Relaxed surfaces of SrNb6O16 (Amm2)

Miller indices refer to the conventional cell with roughly a = 3.9 Å, b = 10.5 Å, c = 15.0 Å. A slab's termination, or an adsorbate's site, needn't be the most stable one. Unless it was free, the lattice is the bulk crystal's, which may come from another functional.

A (010) slab (12 Nb, 32 O and 2 Sr atoms), relaxed in r2SCAN with the first 23 atoms held:
46
Lattice="3.8622 0 0 0 14.8393 0 0 0 24.5702" pbc="T T F"
O 0 5.974 6.146
O 0 1.677 6.181
O 1.931 8.079 6.255
O 1.931 3.862 6.485
Nb 1.931 2.136 6.555
Nb 1.931 6.362 6.553
O 1.931 10.516 7.225
O 1.931 13.705 7.166
Nb 1.931 12.152 8.168
O 1.931 1.704 8.351
O 1.931 6.665 8.38
O 0 8.747 8.376
Nb 1.931 9.022 8.451
O 0 12.229 8.461
Sr 0 14.697 8.555
O 1.931 10.564 9.732
O 1.931 13.585 9.768
O 1.931 4.235 9.982
O 0 2.075 10.223
Nb 1.931 2.42 10.327
O 0 6.139 10.373
Nb 1.931 6.177 10.381
O 1.931 8.232 10.44
O 1.931 0.754 11.595
Nb 1.931 9.923 11.601
Nb 1.931 13.626 11.64
O 0 13.515 11.692
O 0 9.549 11.889
O 1.931 11.663 12.132
O 1.931 6.182 12.245
O 1.931 3.05 12.263
O 0 4.797 13.499
Sr 0 7.319 13.474
O 0 1.296 13.636
Nb 1.931 1.548 13.617
O 1.931 9.129 13.671
O 1.931 14.076 13.676
Nb 1.931 4.718 13.83
O 1.931 3.089 14.78
O 1.931 6.235 14.851
Nb 1.931 9.653 15.419
O 1.931 11.391 15.433
Nb 1.931 13.788 15.497
O 1.931 0.693 15.734
O 0 9.192 15.822
O 0 13.441 15.935

A (010) slab with H added as an adsorbate (1 H, 24 Nb, 64 O and 4 Sr atoms, net moment 0.4 μB), relaxed in r2SCAN with the first 46 atoms held:
93
Lattice="7.7245 0 0 0 14.8393 0 0 0 24.5702" pbc="T T F"
O 0 5.974 6.146
O 3.862 5.974 6.146
O 0 1.677 6.181
O 3.862 1.677 6.181
O 1.931 8.079 6.255
O 5.793 8.079 6.255
O 1.931 3.862 6.485
O 5.793 3.862 6.485
Nb 1.931 2.136 6.555
Nb 5.793 2.136 6.555
Nb 1.931 6.362 6.553
Nb 5.793 6.362 6.553
O 1.931 10.516 7.225
O 5.793 10.516 7.225
O 1.931 13.705 7.166
O 5.793 13.705 7.166
Nb 1.931 12.152 8.168
Nb 5.793 12.152 8.168
O 1.931 1.704 8.351
O 5.793 1.704 8.351
O 1.931 6.665 8.38
O 5.793 6.665 8.38
O 0 8.747 8.376
O 3.862 8.747 8.376
Nb 1.931 9.022 8.451
Nb 5.793 9.022 8.451
O 0 12.229 8.461
O 3.862 12.229 8.461
Sr 0 14.697 8.555
Sr 3.862 14.697 8.555
O 1.931 10.564 9.732
O 5.793 10.564 9.732
O 1.931 13.585 9.768
O 5.793 13.585 9.768
O 1.931 4.235 9.982
O 5.793 4.235 9.982
O 0 2.075 10.223
O 3.862 2.075 10.223
Nb 1.931 2.42 10.327
Nb 5.793 2.42 10.327
O 0 6.139 10.373
O 3.862 6.139 10.373
Nb 1.931 6.177 10.381
Nb 5.793 6.177 10.381
O 1.931 8.232 10.44
O 5.793 8.232 10.44
O 1.933 0.743 11.616
O 5.794 0.772 11.629
Nb 1.879 9.9 11.593
Nb 5.742 9.933 11.595
Nb 2.074 13.564 11.627
Nb 5.936 13.642 11.638
O 0.036 13.562 11.704
O 3.897 13.553 11.707
O 7.72 9.549 11.879
O 3.858 9.553 11.879
O 1.924 11.664 12.13
O 5.792 11.686 12.118
O 1.902 3.035 12.35
O 5.76 3.075 12.308
O 1.926 6.197 12.274
O 5.789 6.189 12.255
Nb 1.817 1.453 13.534
O 0.005 4.813 13.53
O 3.841 4.815 13.529
Sr 3.887 7.375 13.487
Sr 7.688 7.374 13.49
Nb 5.679 1.575 13.622
O 1.927 9.131 13.649
O 3.852 1.317 13.676
O 7.713 1.311 13.669
O 5.789 9.169 13.663
O 1.912 14.073 13.658
O 5.781 14.099 13.694
Nb 5.797 4.726 13.836
Nb 1.934 4.804 13.801
O 5.772 3.121 14.815
O 1.918 3.117 14.879
O 1.925 6.249 14.878
O 5.785 6.247 14.855
Nb 5.788 9.749 15.411
Nb 1.926 9.751 15.385
O 1.921 11.504 15.385
O 5.784 11.499 15.462
Nb 1.931 13.804 15.487
Nb 5.794 13.814 15.508
O 1.919 0.754 15.653
O 5.77 0.716 15.772
H 1.978 2.794 15.785
O 3.852 9.282 15.8
O 7.723 9.282 15.8
O 0.013 13.504 15.955
O 3.826 13.501 15.952

A (010) slab with H added as an adsorbate (1 H, 24 Nb, 64 O and 4 Sr atoms), relaxed in r2SCAN with the first 46 atoms held:
93
Lattice="7.7245 0 0 0 14.8393 0 0 0 24.5702" pbc="T T F"
O 0 5.974 6.146
O 3.862 5.974 6.146
O 0 1.677 6.181
O 3.862 1.677 6.181
O 1.931 8.079 6.255
O 5.793 8.079 6.255
O 1.931 3.862 6.485
O 5.793 3.862 6.485
Nb 1.931 2.136 6.555
Nb 5.793 2.136 6.555
Nb 1.931 6.362 6.553
Nb 5.793 6.362 6.553
O 1.931 10.516 7.225
O 5.793 10.516 7.225
O 1.931 13.705 7.166
O 5.793 13.705 7.166
Nb 1.931 12.152 8.168
Nb 5.793 12.152 8.168
O 1.931 1.704 8.351
O 5.793 1.704 8.351
O 1.931 6.665 8.38
O 5.793 6.665 8.38
O 0 8.747 8.376
O 3.862 8.747 8.376
Nb 1.931 9.022 8.451
Nb 5.793 9.022 8.451
O 0 12.229 8.461
O 3.862 12.229 8.461
Sr 0 14.697 8.555
Sr 3.862 14.697 8.555
O 1.931 10.564 9.732
O 5.793 10.564 9.732
O 1.931 13.585 9.768
O 5.793 13.585 9.768
O 1.931 4.235 9.982
O 5.793 4.235 9.982
O 0 2.075 10.223
O 3.862 2.075 10.223
Nb 1.931 2.42 10.327
Nb 5.793 2.42 10.327
O 0 6.139 10.373
O 3.862 6.139 10.373
Nb 1.931 6.177 10.381
Nb 5.793 6.177 10.381
O 1.931 8.232 10.44
O 5.793 8.232 10.44
O 1.934 0.781 11.645
O 5.793 0.781 11.645
Nb 1.912 9.941 11.588
Nb 5.774 9.942 11.588
Nb 2.06 13.633 11.634
Nb 5.921 13.633 11.634
O 0.027 13.577 11.7
O 3.889 13.579 11.693
O 3.857 9.557 11.879
O 7.719 9.571 11.864
O 1.932 11.691 12.128
O 5.786 11.691 12.128
O 1.937 3.08 12.323
O 5.801 3.08 12.324
O 1.964 6.157 12.26
O 5.753 6.157 12.259
H 7.718 4.171 12.384
O 7.72 4.686 13.204
Sr 7.718 7.34 13.345
Sr 3.857 7.387 13.404
Nb 2.001 1.525 13.634
Nb 5.87 1.521 13.636
O 3.855 4.852 13.639
O 1.915 9.115 13.647
O 5.798 9.115 13.647
O 3.844 1.34 13.687
O 7.707 1.304 13.66
O 1.926 14.085 13.684
O 5.772 14.084 13.683
Nb 1.976 4.68 13.864
Nb 5.732 4.677 13.861
O 1.867 3.109 14.835
O 5.855 3.111 14.837
O 1.712 6.167 14.858
O 6 6.164 14.854
Nb 1.918 9.684 15.394
Nb 5.792 9.685 15.394
O 1.934 11.427 15.406
O 5.769 11.428 15.403
Nb 1.908 13.788 15.502
Nb 5.767 13.787 15.502
O 1.919 0.702 15.728
O 5.782 0.703 15.724
O 3.855 9.193 15.775
O 7.716 9.246 15.81
O 7.706 13.452 15.94
O 3.845 13.458 15.95

A (010) slab (24 Nb, 64 O and 4 Sr atoms), relaxed in r2SCAN with the first 46 atoms held:
92
Lattice="7.7245 0 0 0 14.8393 0 0 0 24.5702" pbc="T T F"
O 0 5.974 6.146
O 3.862 5.974 6.146
O 0 1.677 6.181
O 3.862 1.677 6.181
O 1.931 8.079 6.255
O 5.793 8.079 6.255
O 1.931 3.862 6.485
O 5.793 3.862 6.485
Nb 1.931 2.136 6.555
Nb 5.793 2.136 6.555
Nb 1.931 6.362 6.553
Nb 5.793 6.362 6.553
O 1.931 10.516 7.225
O 5.793 10.516 7.225
O 1.931 13.705 7.166
O 5.793 13.705 7.166
Nb 1.931 12.152 8.168
Nb 5.793 12.152 8.168
O 1.931 1.704 8.351
O 5.793 1.704 8.351
O 1.931 6.665 8.38
O 5.793 6.665 8.38
O 0 8.747 8.376
O 3.862 8.747 8.376
Nb 1.931 9.022 8.451
Nb 5.793 9.022 8.451
O 0 12.229 8.461
O 3.862 12.229 8.461
Sr 0 14.697 8.555
Sr 3.862 14.697 8.555
O 1.931 10.564 9.732
O 5.793 10.564 9.732
O 1.931 13.585 9.768
O 5.793 13.585 9.768
O 1.931 4.235 9.982
O 5.793 4.235 9.982
O 0 2.075 10.223
O 3.862 2.075 10.223
Nb 1.931 2.42 10.327
Nb 5.793 2.42 10.327
O 0 6.139 10.373
O 3.862 6.139 10.373
Nb 1.931 6.177 10.381
Nb 5.793 6.177 10.381
O 1.931 8.232 10.44
O 5.793 8.232 10.44
O 1.936 0.752 11.596
O 5.798 0.753 11.597
Nb 1.891 9.924 11.599
Nb 5.754 9.924 11.599
Nb 2.089 13.624 11.638
Nb 5.951 13.623 11.638
O 0.041 13.523 11.682
O 3.903 13.522 11.683
O 3.859 9.552 11.887
O 7.721 9.551 11.887
O 1.929 11.667 12.127
O 5.793 11.667 12.127
O 1.925 6.176 12.244
O 5.788 6.176 12.244
O 1.899 3.046 12.261
O 5.761 3.047 12.261
O 3.852 4.788 13.496
O 7.714 4.788 13.497
Sr 3.856 7.308 13.471
Sr 7.718 7.308 13.471
O 3.855 1.279 13.639
O 7.717 1.28 13.639
Nb 1.815 1.538 13.61
Nb 5.677 1.538 13.61
O 1.927 9.122 13.664
O 5.789 9.123 13.665
O 1.913 14.066 13.666
O 5.776 14.066 13.666
Nb 1.931 4.707 13.829
Nb 5.793 4.707 13.83
O 1.908 3.078 14.778
O 5.769 3.079 14.778
O 1.922 6.226 14.849
O 5.784 6.226 14.849
Nb 1.925 9.636 15.415
Nb 5.788 9.637 15.416
O 1.923 11.374 15.434
O 5.785 11.374 15.438
Nb 1.928 13.773 15.488
Nb 5.791 13.773 15.488
O 1.915 0.676 15.729
O 5.776 0.676 15.73
O 3.857 9.174 15.815
O 7.719 9.174 15.815
O 3.85 13.425 15.922
O 7.713 13.426 15.923

A (010) slab (24 Nb, 64 O and 4 Sr atoms), relaxed in HSE06+D4 with the first 46 atoms held:
92
Lattice="7.7245 0 0 0 14.8393 0 0 0 24.5702" pbc="T T F"
O 0 5.974 6.146
O 3.862 5.974 6.146
O 0 1.677 6.181
O 3.862 1.677 6.181
O 1.931 8.079 6.255
O 5.793 8.079 6.255
O 1.931 3.862 6.485
O 5.793 3.862 6.485
Nb 1.931 2.136 6.555
Nb 5.793 2.136 6.555
Nb 1.931 6.362 6.553
Nb 5.793 6.362 6.553
O 1.931 10.516 7.225
O 5.793 10.516 7.225
O 1.931 13.705 7.166
O 5.793 13.705 7.166
Nb 1.931 12.152 8.168
Nb 5.793 12.152 8.168
O 1.931 1.704 8.351
O 5.793 1.704 8.351
O 1.931 6.665 8.38
O 5.793 6.665 8.38
O 0 8.747 8.376
O 3.862 8.747 8.376
Nb 1.931 9.022 8.451
Nb 5.793 9.022 8.451
O 0 12.229 8.461
O 3.862 12.229 8.461
Sr 0 14.697 8.555
Sr 3.862 14.697 8.555
O 1.931 10.564 9.732
O 5.793 10.564 9.732
O 1.931 13.585 9.768
O 5.793 13.585 9.768
O 1.931 4.235 9.982
O 5.793 4.235 9.982
O 0 2.075 10.223
O 3.862 2.075 10.223
Nb 1.931 2.42 10.327
Nb 5.793 2.42 10.327
O 0 6.139 10.373
O 3.862 6.139 10.373
Nb 1.931 6.177 10.381
Nb 5.793 6.177 10.381
O 1.931 8.232 10.44
O 5.793 8.232 10.44
O 1.937 0.746 11.573
O 5.799 0.746 11.573
Nb 1.839 9.935 11.577
Nb 5.701 9.935 11.577
Nb 2.111 13.614 11.621
Nb 5.973 13.614 11.621
O 0.038 13.526 11.67
O 3.9 13.525 11.67
O 0.001 9.586 11.853
O 3.863 9.586 11.853
O 1.924 11.672 12.1
O 5.787 11.672 12.1
O 1.89 3.031 12.232
O 5.752 3.032 12.232
O 1.925 6.157 12.226
O 5.788 6.157 12.226
Sr 3.856 7.27 13.433
Sr 7.718 7.27 13.433
O 3.851 4.77 13.47
O 7.713 4.769 13.47
O 3.86 1.284 13.604
O 7.722 1.284 13.604
Nb 1.787 1.525 13.56
Nb 5.649 1.525 13.559
O 1.931 9.111 13.615
O 5.793 9.112 13.616
O 1.911 14.087 13.624
O 5.773 14.086 13.624
Nb 1.935 4.681 13.792
Nb 5.797 4.682 13.792
O 1.907 3.057 14.721
O 5.768 3.058 14.722
O 1.921 6.184 14.807
O 5.783 6.184 14.807
Nb 1.929 9.649 15.346
Nb 5.791 9.65 15.347
O 1.924 11.371 15.358
O 5.787 11.371 15.361
Nb 1.93 13.777 15.431
Nb 5.792 13.777 15.431
O 1.911 0.658 15.691
O 5.771 0.657 15.692
O 3.859 9.2 15.745
O 7.721 9.2 15.744
O 3.846 13.426 15.842
O 7.709 13.426 15.842

A (010) slab (12 Nb, 32 O and 2 Sr atoms), relaxed in r2SCAN with the first 29 atoms held:
46
Lattice="3.8622 0 0 0 14.8393 0 0 0 24.5702" pbc="T T F"
O 0 5.974 6.146
O 0 1.677 6.181
O 1.931 8.079 6.255
O 1.931 3.862 6.485
Nb 1.931 2.136 6.555
Nb 1.931 6.362 6.553
O 1.931 10.516 7.225
O 1.931 13.705 7.166
Nb 1.931 12.152 8.168
O 1.931 1.704 8.351
O 1.931 6.665 8.38
O 0 8.747 8.376
Nb 1.931 9.022 8.451
O 0 12.229 8.461
Sr 0 14.697 8.555
O 1.931 10.564 9.732
O 1.931 13.585 9.768
O 1.931 4.235 9.982
O 0 2.075 10.223
Nb 1.931 2.42 10.327
O 0 6.139 10.373
Nb 1.931 6.177 10.381
O 1.931 8.232 10.44
O 1.931 0.812 11.63
Nb 1.931 9.84 11.743
O 0 13.558 11.697
Nb 1.931 13.596 11.689
O 0 9.495 11.847
O 1.931 11.655 12.089
O 1.931 3.084 12.295
O 1.931 6.169 12.257
O 0 4.785 13.538
Sr 0 7.26 13.486
Nb 1.931 1.564 13.603
O 0 1.303 13.699
O 1.931 9.107 13.718
O 1.931 14.081 13.693
Nb 1.931 4.702 13.852
O 1.931 3.083 14.809
O 1.931 6.243 14.863
Nb 1.931 9.554 15.508
Nb 1.931 13.774 15.523
O 1.931 11.281 15.565
O 1.931 0.65 15.82
O 0 9.097 15.889
O 0 13.386 15.931

A (010) slab with F added as an adsorbate (1 F, 24 Nb, 64 O and 4 Sr atoms, net moment 0.3 μB), relaxed in r2SCAN with the first 58 atoms held:
93
Lattice="7.7245 0 0 0 14.8393 0 0 0 24.5702" pbc="T T F"
O 0 5.974 6.146
O 3.862 5.974 6.146
O 0 1.677 6.181
O 3.862 1.677 6.181
O 1.931 8.079 6.255
O 5.793 8.079 6.255
O 1.931 3.862 6.485
O 5.793 3.862 6.485
Nb 1.931 2.136 6.555
Nb 5.793 2.136 6.555
Nb 1.931 6.362 6.553
Nb 5.793 6.362 6.553
O 1.931 10.516 7.225
O 5.793 10.516 7.225
O 1.931 13.705 7.166
O 5.793 13.705 7.166
Nb 1.931 12.152 8.168
Nb 5.793 12.152 8.168
O 1.931 1.704 8.351
O 5.793 1.704 8.351
O 1.931 6.665 8.38
O 5.793 6.665 8.38
O 0 8.747 8.376
O 3.862 8.747 8.376
Nb 1.931 9.022 8.451
Nb 5.793 9.022 8.451
O 0 12.229 8.461
O 3.862 12.229 8.461
Sr 0 14.697 8.555
Sr 3.862 14.697 8.555
O 1.931 10.564 9.732
O 5.793 10.564 9.732
O 1.931 13.585 9.768
O 5.793 13.585 9.768
O 1.931 4.235 9.982
O 5.793 4.235 9.982
O 0 2.075 10.223
O 3.862 2.075 10.223
Nb 1.931 2.42 10.327
Nb 5.793 2.42 10.327
O 0 6.139 10.373
O 3.862 6.139 10.373
Nb 1.931 6.177 10.381
Nb 5.793 6.177 10.381
O 1.931 8.232 10.44
O 5.793 8.232 10.44
O 1.931 0.812 11.63
O 5.793 0.812 11.63
Nb 1.931 9.84 11.743
Nb 5.793 9.84 11.743
O 0 13.558 11.697
Nb 1.931 13.596 11.689
O 3.862 13.558 11.697
Nb 5.793 13.596 11.689
O 0 9.495 11.847
O 3.862 9.495 11.847
O 1.931 11.655 12.089
O 5.793 11.655 12.089
O 1.933 6.213 12.25
O 5.794 6.217 12.248
O 1.955 3.092 12.268
O 5.815 3.096 12.262
O 0.004 4.84 13.479
O 3.863 4.84 13.48
O 0.002 1.322 13.642
O 3.861 1.321 13.643
Nb 2.024 1.567 13.613
Nb 5.887 1.575 13.609
O 5.794 9.11 13.619
Sr 0.017 7.365 13.652
Sr 3.846 7.365 13.654
O 1.931 9.153 13.74
O 1.934 14.061 13.692
O 5.796 14.099 13.676
Nb 1.927 4.727 13.816
Nb 5.79 4.741 13.812
O 1.944 3.118 14.781
O 5.808 3.133 14.773
O 1.933 6.21 14.877
O 5.797 6.227 14.869
Nb 5.794 9.838 15.35
O 5.795 11.587 15.275
Nb 1.917 13.819 15.53
Nb 5.779 13.849 15.516
Nb 1.931 9.763 15.605
O 1.931 11.514 15.578
O 1.936 0.738 15.703
O 5.797 0.773 15.679
O 3.969 9.306 15.68
O 7.62 9.306 15.681
O 3.871 13.539 15.973
O 7.714 13.54 15.973
F 1.933 9.193 17.393

A (010) slab (24 Nb, 64 O and 4 Sr atoms), relaxed in r2SCAN with the first 58 atoms held:
92
Lattice="7.7245 0 0 0 14.8393 0 0 0 24.5702" pbc="T T F"
O 0 5.974 6.146
O 3.862 5.974 6.146
O 0 1.677 6.181
O 3.862 1.677 6.181
O 1.931 8.079 6.255
O 5.793 8.079 6.255
O 1.931 3.862 6.485
O 5.793 3.862 6.485
Nb 1.931 2.136 6.555
Nb 5.793 2.136 6.555
Nb 1.931 6.362 6.553
Nb 5.793 6.362 6.553
O 1.931 10.516 7.225
O 5.793 10.516 7.225
O 1.931 13.705 7.166
O 5.793 13.705 7.166
Nb 1.931 12.152 8.168
Nb 5.793 12.152 8.168
O 1.931 1.704 8.351
O 5.793 1.704 8.351
O 1.931 6.665 8.38
O 5.793 6.665 8.38
O 0 8.747 8.376
O 3.862 8.747 8.376
Nb 1.931 9.022 8.451
Nb 5.793 9.022 8.451
O 0 12.229 8.461
O 3.862 12.229 8.461
Sr 0 14.697 8.555
Sr 3.862 14.697 8.555
O 1.931 10.564 9.732
O 5.793 10.564 9.732
O 1.931 13.585 9.768
O 5.793 13.585 9.768
O 1.931 4.235 9.982
O 5.793 4.235 9.982
O 0 2.075 10.223
O 3.862 2.075 10.223
Nb 1.931 2.42 10.327
Nb 5.793 2.42 10.327
O 0 6.139 10.373
O 3.862 6.139 10.373
Nb 1.931 6.177 10.381
Nb 5.793 6.177 10.381
O 1.931 8.232 10.44
O 5.793 8.232 10.44
O 1.931 0.812 11.63
O 5.793 0.812 11.63
Nb 1.931 9.84 11.743
Nb 5.793 9.84 11.743
O 0 13.558 11.697
Nb 1.931 13.596 11.689
O 3.862 13.558 11.697
Nb 5.793 13.596 11.689
O 0 9.495 11.847
O 3.862 9.495 11.847
O 1.931 11.655 12.089
O 5.793 11.655 12.089
O 1.961 3.084 12.292
O 5.823 3.084 12.292
O 1.932 6.172 12.257
O 5.794 6.173 12.257
O 0.003 4.785 13.533
O 3.866 4.786 13.533
Sr 0 7.259 13.485
Sr 3.862 7.259 13.485
Nb 2.031 1.563 13.602
Nb 5.893 1.564 13.601
O 3.855 1.296 13.702
O 7.716 1.297 13.702
O 1.931 9.109 13.721
O 5.793 9.109 13.72
O 1.933 14.083 13.694
O 5.795 14.084 13.694
Nb 1.926 4.7 13.85
Nb 5.788 4.701 13.851
O 1.937 3.083 14.808
O 5.799 3.084 14.808
O 1.934 6.239 14.863
O 5.797 6.241 14.863
Nb 1.931 9.56 15.509
Nb 5.793 9.562 15.509
Nb 1.924 13.777 15.525
Nb 5.786 13.778 15.525
O 1.93 11.288 15.559
O 5.792 11.289 15.559
O 1.934 0.654 15.817
O 5.796 0.655 15.82
O -0.001 9.106 15.892
O 3.862 9.106 15.892
O 3.859 13.392 15.934
O 7.722 13.392 15.934

A (010) slab with F added as an adsorbate (1 F, 24 Nb, 64 O and 4 Sr atoms, net moment 1 μB), relaxed in HSE06+D4 with the first 58 atoms held:
93
Lattice="7.7245 0 0 0 14.8393 0 0 0 24.5702" pbc="T T F"
O 0 5.974 6.146
O 3.862 5.974 6.146
O 0 1.677 6.181
O 3.862 1.677 6.181
O 1.931 8.079 6.255
O 5.793 8.079 6.255
O 1.931 3.862 6.485
O 5.793 3.862 6.485
Nb 1.931 2.136 6.555
Nb 5.793 2.136 6.555
Nb 1.931 6.362 6.553
Nb 5.793 6.362 6.553
O 1.931 10.516 7.225
O 5.793 10.516 7.225
O 1.931 13.705 7.166
O 5.793 13.705 7.166
Nb 1.931 12.152 8.168
Nb 5.793 12.152 8.168
O 1.931 1.704 8.351
O 5.793 1.704 8.351
O 1.931 6.665 8.38
O 5.793 6.665 8.38
O 0 8.747 8.376
O 3.862 8.747 8.376
Nb 1.931 9.022 8.451
Nb 5.793 9.022 8.451
O 0 12.229 8.461
O 3.862 12.229 8.461
Sr 0 14.697 8.555
Sr 3.862 14.697 8.555
O 1.931 10.564 9.732
O 5.793 10.564 9.732
O 1.931 13.585 9.768
O 5.793 13.585 9.768
O 1.931 4.235 9.982
O 5.793 4.235 9.982
O 0 2.075 10.223
O 3.862 2.075 10.223
Nb 1.931 2.42 10.327
Nb 5.793 2.42 10.327
O 0 6.139 10.373
O 3.862 6.139 10.373
Nb 1.931 6.177 10.381
Nb 5.793 6.177 10.381
O 1.931 8.232 10.44
O 5.793 8.232 10.44
O 1.931 0.812 11.63
O 5.793 0.812 11.63
Nb 1.931 9.84 11.743
Nb 5.793 9.84 11.743
O 0 13.558 11.697
Nb 1.931 13.596 11.689
O 3.862 13.558 11.697
Nb 5.793 13.596 11.689
O 0 9.495 11.847
O 3.862 9.495 11.847
O 1.931 11.655 12.089
O 5.793 11.655 12.089
O 1.967 3.082 12.241
O 5.828 3.086 12.237
O 1.933 6.203 12.23
O 5.796 6.204 12.228
O 0.006 4.838 13.441
O 3.865 4.837 13.441
O 3.856 1.338 13.63
O 7.723 1.339 13.629
Nb 2.068 1.557 13.573
Nb 5.933 1.561 13.57
O 5.794 9.104 13.595
O 5.793 14.127 13.649
Sr 0.015 7.337 13.661
Sr 3.848 7.337 13.658
O 1.933 9.152 13.718
O 1.931 14.093 13.665
Nb 1.92 4.701 13.773
Nb 5.782 4.711 13.77
O 1.946 3.115 14.732
O 5.812 3.13 14.727
O 1.937 6.167 14.836
O 5.799 6.182 14.828
O 5.807 11.606 15.207
Nb 5.801 9.875 15.301
O 1.942 11.528 15.523
Nb 1.895 13.843 15.495
Nb 5.758 13.869 15.48
O 5.8 0.772 15.645
O 3.978 9.363 15.636
O 7.616 9.36 15.634
Nb 1.942 9.796 15.557
O 1.94 0.739 15.676
O 0 13.553 15.915
O 3.882 13.552 15.915
F 1.932 9.203 17.328

A (010) slab (24 Nb, 64 O and 4 Sr atoms), relaxed in HSE06+D4 with the first 58 atoms held:
92
Lattice="7.7245 0 0 0 14.8393 0 0 0 24.5702" pbc="T T F"
O 0 5.974 6.146
O 3.862 5.974 6.146
O 0 1.677 6.181
O 3.862 1.677 6.181
O 1.931 8.079 6.255
O 5.793 8.079 6.255
O 1.931 3.862 6.485
O 5.793 3.862 6.485
Nb 1.931 2.136 6.555
Nb 5.793 2.136 6.555
Nb 1.931 6.362 6.553
Nb 5.793 6.362 6.553
O 1.931 10.516 7.225
O 5.793 10.516 7.225
O 1.931 13.705 7.166
O 5.793 13.705 7.166
Nb 1.931 12.152 8.168
Nb 5.793 12.152 8.168
O 1.931 1.704 8.351
O 5.793 1.704 8.351
O 1.931 6.665 8.38
O 5.793 6.665 8.38
O 0 8.747 8.376
O 3.862 8.747 8.376
Nb 1.931 9.022 8.451
Nb 5.793 9.022 8.451
O 0 12.229 8.461
O 3.862 12.229 8.461
Sr 0 14.697 8.555
Sr 3.862 14.697 8.555
O 1.931 10.564 9.732
O 5.793 10.564 9.732
O 1.931 13.585 9.768
O 5.793 13.585 9.768
O 1.931 4.235 9.982
O 5.793 4.235 9.982
O 0 2.075 10.223
O 3.862 2.075 10.223
Nb 1.931 2.42 10.327
Nb 5.793 2.42 10.327
O 0 6.139 10.373
O 3.862 6.139 10.373
Nb 1.931 6.177 10.381
Nb 5.793 6.177 10.381
O 1.931 8.232 10.44
O 5.793 8.232 10.44
O 1.931 0.812 11.63
O 5.793 0.812 11.63
Nb 1.931 9.84 11.743
Nb 5.793 9.84 11.743
O 0 13.558 11.697
Nb 1.931 13.596 11.689
O 3.862 13.558 11.697
Nb 5.793 13.596 11.689
O 0 9.495 11.847
O 3.862 9.495 11.847
O 1.931 11.655 12.089
O 5.793 11.655 12.089
O 1.931 6.15 12.239
O 5.793 6.15 12.239
O 1.931 3.071 12.269
O 5.793 3.071 12.269
Sr 0 7.224 13.446
Sr 3.862 7.224 13.446
O 0 4.769 13.509
O 3.862 4.769 13.509
Nb 1.931 1.559 13.565
Nb 5.793 1.559 13.565
O 0 1.32 13.679
O 3.862 1.32 13.679
O 1.931 9.091 13.692
O 5.793 9.091 13.692
O 1.931 14.116 13.665
O 5.793 14.116 13.665
Nb 1.931 4.679 13.814
Nb 5.793 4.679 13.814
O 1.931 3.068 14.762
O 5.793 3.068 14.762
O 1.931 6.201 14.821
O 5.793 6.201 14.821
Nb 1.931 9.556 15.466
Nb 5.793 9.556 15.466
O 1.931 11.265 15.508
O 5.793 11.265 15.508
Nb 1.931 13.773 15.484
Nb 5.793 13.773 15.484
O 1.931 0.618 15.827
O 5.793 0.618 15.827
O 0 9.113 15.844
O 3.862 9.113 15.844
O 0 13.376 15.858
O 3.862 13.376 15.858
